Relaxed structures from a DFT study of a regular O atom near the interface of amorphous SiO2 on β-Ga2O3(-201)

They can include metastable forms and reference structures, such as a clean host or a free molecule. Learned potentials proposed many of the starting structures, and made any amorphous part.

A reaction's end (Ga60HO156Si33, charge +1), relaxed in HSE06:
250
Lattice="10.5862 0 0 0.3246 10.5813 0 0 0 27.0751" pbc="T T T"
H 1.857 2.531 0.081
Ga 4.109 6.877 0.285
Ga 7.973 0.618 0.364
Ga 10.157 2.938 0.589
Ga 1.739 4.888 0.654
O 9.775 1.156 0.809
O 3.496 5.186 0.773
O 1.487 2.991 0.877
O 5.814 7.204 0.925
O 8.033 9.435 0.923
O 8.949 6.553 1.052
O 2.083 0.322 1.211
O 10.761 8.913 1.272
O 6.927 1.673 1.405
O 3.022 8.023 1.375
Ga 6.369 8.864 1.36
O 4.079 2.382 1.5
O 6.272 4.49 1.47
O 9.054 3.893 1.595
O 5.124 10.136 1.553
O 0.818 6.004 1.711
Ga 4.539 4.111 2.212
Ga 0.153 0.102 2.269
Ga 7.416 3.258 2.329
Ga 6.556 6.123 2.342
Ga 9.018 8.514 2.309
Ga 5.326 1.228 2.355
Ga 1.473 7.584 2.445
Ga 2.51 2.078 2.511
Ga 3.528 9.61 2.451
Ga 9.655 5.512 2.563
O 7.197 8.025 2.989
O 0.767 1.623 3.205
O 2.893 3.753 3.302
O 1.704 9.351 3.337
O 9.533 10.105 3.257
O 5.036 5.694 3.364
O 10.023 7.318 3.421
O 3.475 0.75 3.512
O 5.746 2.885 3.464
O 7.924 5.332 3.456
O 6.377 0.107 3.636
O 8.524 2.291 3.645
O 10.708 4.4 3.7
O 4.55 8.539 3.679
O 2.316 6.565 3.784
Ga 8.033 0.626 4.198
Ga 10.205 2.721 4.209
Ga 1.811 4.867 4.251
Ga 4.039 6.885 4.289
Ga 6.196 9.063 4.288
Ga 5.595 3.078 5.291
Ga 7.763 5.235 5.315
Ga 9.925 7.334 5.307
Ga 1.54 9.423 5.255
Ga 3.425 0.919 5.376
O 7.289 3.549 5.849
O 1.028 7.766 5.842
O 5.115 1.397 5.878
O 9.466 5.648 5.864
O 3.224 9.816 5.85
O 0.053 0.051 6.005
O 6.569 6.424 6.022
O 8.716 8.526 5.991
O 7.899 0.725 6.058
O 2.257 2.145 6.078
O 10.098 2.817 6.065
O 4.428 4.254 6.074
O 1.675 4.917 6.098
O 3.844 7.022 6.117
O 6.015 9.168 6.098
Ga 9.387 10.049 7.05
Ga 0.694 1.569 7.097
Ga 8.295 2.466 7.09
Ga 2.889 3.672 7.132
Ga 10.5 4.553 7.118
Ga 5.045 5.789 7.114
Ga 2.077 6.67 7.103
Ga 7.193 7.93 7.118
Ga 6.095 0.364 7.159
Ga 4.231 8.796 7.151
O 9.497 1.23 8.091
O 8.941 3.965 8.146
O 3.267 5.411 8.123
O 0.523 6.093 8.11
O 5.442 7.549 8.102
O 2.67 8.205 8.107
O 7.613 9.684 8.089
O 4.839 10.367 8.111
O 6.769 1.89 8.165
O 1.097 3.319 8.156
O 10.415 8.951 8.234
O 1.705 0.485 8.312
O 6.102 4.716 8.307
O 8.254 6.814 8.275
O 3.924 2.609 8.371
Ga 9.935 7.287 8.839
Ga 7.772 5.156 8.916
Ga 1.507 9.397 8.87
Ga 3.37 0.951 8.989
Ga 5.594 3.071 8.98
Ga 9.357 1.329 9.946
Ga 0.957 3.419 10.046
Ga 3.131 5.517 9.988
Ga 5.275 7.659 9.976
Ga 7.437 9.809 9.971
O 7.003 8.076 10.39
O 9.165 10.232 10.391
O 4.829 5.952 10.46
O 0.427 1.761 10.57
O 2.639 3.866 10.607
O 9.825 7.299 10.684
O 4.189 8.909 10.683
O 1.316 9.407 10.695
O 5.982 0.36 10.819
O 3.147 1.139 10.794
O 5.634 3.237 10.826
O 7.672 5.196 10.78
O 2.03 6.762 10.764
O 10.363 4.57 10.929
O 8.324 2.279 11.266
Ga 7.976 7.032 11.616
Ga 10.225 9.165 11.617
Ga 0.499 6.176 11.694
Ga 2.701 8.362 11.744
Ga 5.735 4.914 11.815
Ga 1.49 0.697 11.917
Ga 6.424 1.834 11.979
Ga 3.537 2.795 12.029
Ga 8.774 4.131 11.985
Ga 4.666 10.446 11.96
O 8.638 8.65 12.448
O 10.377 0.169 12.633
O 6.363 6.475 12.617
O 2.94 9.996 12.682
O 4.76 1.582 12.778
O 4.191 4.416 12.831
O 0.688 7.853 12.834
Ga 9.122 1.405 12.94
O 1.922 2.305 12.93
O 8.962 5.943 12.945
O 1.422 5.15 13.014
O 3.653 7.272 13
O 6.974 3.68 13.167
O 5.701 9.365 13.175
O 7.481 0.736 13.339
O 9.689 3.098 13.342
Ga 7.475 9.506 13.538
Ga 3.092 5.68 13.601
Ga 0.84 3.539 13.743
Ga 5.382 7.633 13.718
Si 8.405 6.564 14.42
O 7.383 7.842 14.517
Si 0.547 7.877 14.468
Si 6.977 3.857 14.825
O 0.848 9.377 14.949
O 9.769 7.212 15.042
O 1.655 6.855 15.059
O 7.782 5.245 15.156
O 0.742 4.187 15.45
O 4.828 7.248 15.403
O 7.646 2.542 15.516
O 5.486 3.957 15.487
O 9.253 0.399 15.628
O 3.141 5.15 15.636
Si 1.504 5.492 15.95
Si 0.478 10.438 16.103
O 1.14 1.137 16.311
Si 8.093 1.268 16.397
O 3.214 2.798 16.437
Si 4.173 4.088 16.4
Si 4.856 8.038 16.764
O 3.909 9.376 16.842
O 6.85 0.353 16.898
O 6.38 8.487 17.149
Si 2.111 1.999 17.31
O 0.96 5.928 17.378
O 0.503 9.546 17.437
O 8.884 1.726 17.717
O 4.493 4.578 17.914
O 4.251 7.145 17.993
Si 6.744 9.797 18.008
O 3.028 1.055 18.216
O 8.07 4.141 18.18
Si 3.809 10.111 18.292
O 1.291 2.931 18.358
O 9.147 6.414 18.697
Si 4.873 5.905 18.797
O 6.472 6.134 18.81
Si 10.767 6.266 18.756
O 5.359 10.131 18.836
Si 8.425 2.732 18.87
Si 0.995 9.201 18.936
O 7.986 9.537 19.028
Si 7.896 5.467 19.092
O 2.581 9.446 19.142
O 0.752 7.655 19.296
O 7.061 2.201 19.578
Si 0.603 3.446 19.739
O 0.543 5.057 19.745
O 10.553 10.088 19.836
O 9.693 2.843 19.859
O 4.305 5.87 20.313
Si 9.005 9.804 20.264
O 7.896 4.977 20.633
O 8.124 0.462 21.115
Si 6.956 1.556 21.068
O 1.358 3.065 21.098
O 5.516 0.866 21.326
O 9.097 8.574 21.321
O 3.327 10.276 21.733
Si 4.402 5.577 21.915
Si 7.309 4.354 22.008
O 3.54 2.296 22.128
O 7.341 2.738 22.096
Si 4.14 0.82 22.166
O 5.746 4.718 22.162
Si 2.347 3.339 22.332
O 3.042 4.791 22.341
O 0.894 8.797 22.537
Si 9.834 8.679 22.761
Si 2.189 9.753 22.819
O 4.523 6.867 22.893
O 8.289 4.935 23.148
O 1.247 0.554 23.367
O 9.335 10.044 23.506
O 9.317 7.38 23.585
O 4.496 0.547 23.723
O 1.532 3.083 23.749
O 3.087 9.138 24.009
Si 8.274 6.234 24.103
O 6.734 6.624 24.242
Si 5.235 7.188 24.339
Si 1.001 1.711 24.421
O 5.576 8.771 24.559
Si 4.42 9.861 24.615
O 10.026 1.589 24.837
Si 9.029 0.262 24.903
O 7.713 0.79 25.642
O 8.713 5.803 25.587
O 4.298 6.737 25.564
O 1.801 1.446 25.86
O 9.865 9.684 25.94
O 4.107 10.352 26.133
O 0.225 7.227 26.329
O 1.754 9.386 26.287
Si 2.303 0.092 26.674
O 10.679 4.651 26.733
Si 0.338 8.784 26.699
Si 9.743 6.067 26.765

A reaction's end (Ga60HO156Si33, charge +1), relaxed in HSE06:
250
Lattice="10.5862 0 0 0.3246 10.5813 0 0 0 27.0751" pbc="T T T"
Ga 4.1 6.883 0.315
Ga 7.976 0.619 0.367
Ga 10.243 2.927 0.704
Ga 1.763 4.764 0.72
H 1.895 1.496 0.766
O 2.017 0.506 0.882
O 9.754 1.147 0.882
O 3.505 5.205 0.853
O 5.809 7.224 0.946
O 8.03 9.429 0.918
O 1.46 2.975 1.12
O 8.957 6.539 1.063
O 10.773 8.909 1.275
O 6.908 1.668 1.402
O 3.05 8.057 1.437
Ga 6.356 8.89 1.371
O 6.292 4.503 1.484
O 4.048 2.427 1.6
O 9.053 3.89 1.62
O 5.084 10.149 1.573
O 0.845 5.986 1.717
Ga 4.566 4.152 2.242
Ga 0.064 0.108 2.328
Ga 7.423 3.25 2.326
Ga 6.587 6.136 2.347
Ga 9.018 8.473 2.283
Ga 5.306 1.249 2.365
Ga 1.472 7.581 2.433
Ga 9.677 5.498 2.568
Ga 3.574 9.574 2.564
Ga 2.489 2.239 2.684
O 7.208 8.028 2.993
O 0.767 1.572 3.299
O 1.71 9.396 3.313
O 9.492 10.063 3.291
O 5.075 5.707 3.392
O 10.044 7.318 3.423
O 3.424 0.757 3.519
O 5.78 2.89 3.485
O 2.973 3.82 3.488
O 7.947 5.359 3.477
O 6.356 0.104 3.643
O 8.533 2.272 3.65
O 10.72 4.391 3.729
O 4.588 8.527 3.744
O 2.321 6.61 3.811
Ga 8.007 0.625 4.212
Ga 10.196 2.719 4.244
Ga 1.789 4.929 4.3
Ga 4.055 6.867 4.321
Ga 6.246 9.047 4.321
Ga 5.595 3.095 5.305
Ga 7.764 5.252 5.327
Ga 9.919 7.35 5.309
Ga 1.528 9.443 5.255
Ga 3.419 0.924 5.4
O 5.11 1.408 5.882
O 7.293 3.564 5.863
O 9.467 5.666 5.884
O 1.02 7.788 5.852
O 3.216 9.818 5.852
O 0.043 0.066 6.014
O 6.565 6.438 6.037
O 8.703 8.537 5.993
O 7.886 0.733 6.072
O 2.252 2.157 6.094
O 10.089 2.831 6.093
O 4.435 4.265 6.107
O 1.663 4.945 6.139
O 3.84 7.026 6.143
O 6.018 9.18 6.122
Ga 0.687 1.583 7.115
Ga 8.29 2.48 7.107
Ga 2.888 3.685 7.15
Ga 10.493 4.571 7.145
Ga 5.044 5.799 7.141
Ga 2.069 6.686 7.128
Ga 7.189 7.938 7.139
Ga 9.38 10.06 7.059
Ga 6.091 0.374 7.17
Ga 4.226 8.803 7.162
O 9.49 1.238 8.104
O 3.265 5.421 8.145
O 0.518 6.11 8.137
O 5.438 7.558 8.12
O 2.665 8.22 8.12
O 7.611 9.693 8.103
O 4.83 10.379 8.112
O 6.763 1.9 8.174
O 1.094 3.329 8.172
O 8.938 3.976 8.168
O 10.408 8.963 8.241
O 1.7 0.495 8.32
O 6.102 4.726 8.326
O 8.249 6.823 8.29
O 3.919 2.616 8.384
Ga 7.77 5.166 8.933
Ga 9.927 7.303 8.853
Ga 1.499 9.41 8.878
Ga 3.365 0.959 9
Ga 5.589 3.08 8.991
Ga 9.351 1.335 9.958
Ga 3.129 5.52 10.007
Ga 5.272 7.664 9.993
Ga 7.434 9.814 9.984
Ga 0.954 3.423 10.06
O 7 8.082 10.403
O 9.162 10.237 10.402
O 4.827 5.957 10.476
O 0.423 1.764 10.579
O 2.637 3.868 10.619
O 9.818 7.307 10.695
O 4.185 8.918 10.689
O 1.311 9.415 10.703
O 5.974 0.365 10.822
O 3.144 1.142 10.804
O 5.628 3.241 10.836
O 7.668 5.203 10.793
O 2.024 6.769 10.766
O 10.356 4.574 10.935
O 8.318 2.283 11.273
Ga 7.975 7.038 11.628
Ga 10.221 9.17 11.627
Ga 0.495 6.179 11.696
Ga 2.695 8.367 11.747
Ga 5.735 4.917 11.829
Ga 1.487 0.7 11.925
Ga 6.421 1.835 11.981
Ga 3.537 2.8 12.04
Ga 8.768 4.134 11.994
Ga 4.661 10.45 11.97
O 8.636 8.656 12.46
O 10.375 0.173 12.641
O 6.364 6.481 12.626
O 2.936 9.999 12.69
O 4.759 1.586 12.786
O 4.188 4.422 12.842
O 0.684 7.851 12.83
O 1.922 2.305 12.934
Ga 9.116 1.405 12.954
O 1.421 5.148 13.009
O 8.963 5.948 12.953
O 3.649 7.276 12.995
O 6.974 3.694 13.165
O 5.698 9.369 13.183
O 7.472 0.738 13.338
O 9.684 3.099 13.347
Ga 3.086 5.688 13.608
Ga 7.472 9.508 13.551
Ga 0.837 3.538 13.739
Ga 5.376 7.636 13.716
Si 8.406 6.568 14.428
O 7.386 7.845 14.528
Si 0.549 7.869 14.463
Si 6.979 3.865 14.823
O 0.856 9.366 14.937
O 1.661 6.844 15.042
O 9.774 7.21 15.049
O 7.789 5.246 15.162
O 0.741 4.181 15.445
O 4.824 7.227 15.393
O 7.636 2.538 15.498
O 5.49 3.973 15.482
O 9.242 0.39 15.576
O 3.135 5.145 15.641
Si 1.499 5.487 15.943
Si 0.469 10.442 16.067
O 1.133 1.142 16.237
Si 8.09 1.257 16.364
O 3.238 2.771 16.384
Si 4.173 4.079 16.387
Si 4.844 8.022 16.752
O 3.888 9.355 16.814
O 6.855 0.339 16.876
O 6.366 8.477 17.136
Si 2.103 1.998 17.24
O 0.935 5.944 17.353
O 0.481 9.58 17.419
O 8.909 1.719 17.664
O 4.475 4.556 17.909
O 4.241 7.127 17.978
Si 6.732 9.791 17.989
O 2.982 1.044 18.172
O 1.277 2.963 18.249
O 8.073 4.128 18.159
Si 3.785 10.105 18.256
Si 10.744 6.269 18.733
O 9.125 6.409 18.684
Si 8.446 2.713 18.826
Si 4.861 5.888 18.785
O 6.46 6.106 18.797
O 5.336 10.138 18.792
Si 0.973 9.206 18.911
O 7.963 9.526 19.019
Si 7.886 5.446 19.081
O 2.561 9.438 19.111
O 0.729 7.659 19.265
O 7.096 2.155 19.526
Si 0.614 3.444 19.653
O 0.532 5.053 19.708
O 9.715 2.824 19.81
O 10.531 10.073 19.828
O 4.295 5.869 20.3
Si 8.987 9.767 20.26
O 7.894 4.951 20.621
Si 6.956 1.523 21.017
O 1.427 3.027 20.955
O 8.108 0.417 21.125
O 5.498 0.858 21.202
O 9.084 8.518 21.293
O 3.344 10.234 21.653
Si 4.386 5.542 21.895
Si 7.294 4.315 21.986
Si 4.147 0.792 22.074
O 3.534 2.26 22.097
O 7.32 2.701 22.052
O 5.731 4.684 22.128
Si 2.334 3.305 22.244
O 3.023 4.757 22.29
O 0.884 8.719 22.5
Si 9.821 8.589 22.738
Si 2.139 9.761 22.698
O 4.496 6.801 22.91
O 1.083 0.575 23.024
O 8.255 4.867 23.153
O 9.284 9.915 23.521
O 4.583 0.515 23.608
O 1.438 3.062 23.601
O 9.308 7.282 23.554
O 3.02 9.272 23.965
Si 8.263 6.157 24.118
Si 0.891 1.657 24.182
O 6.723 6.555 24.285
Si 5.226 7.132 24.34
O 5.556 8.723 24.434
Si 4.452 9.856 24.499
O 9.933 1.564 24.654
Si 9.014 0.214 24.866
O 1.745 1.231 25.508
O 7.705 0.702 25.647
O 8.724 5.732 25.597
O 4.291 6.752 25.591
O 10.011 9.757 25.939
O 4.17 10.329 26.031
O 10.767 7.209 26.321
O 1.866 9.183 26.319
Si 2.304 0.006 26.395
Si 0.377 8.748 26.7
O 10.704 4.614 26.768
Si 9.755 6.013 26.777
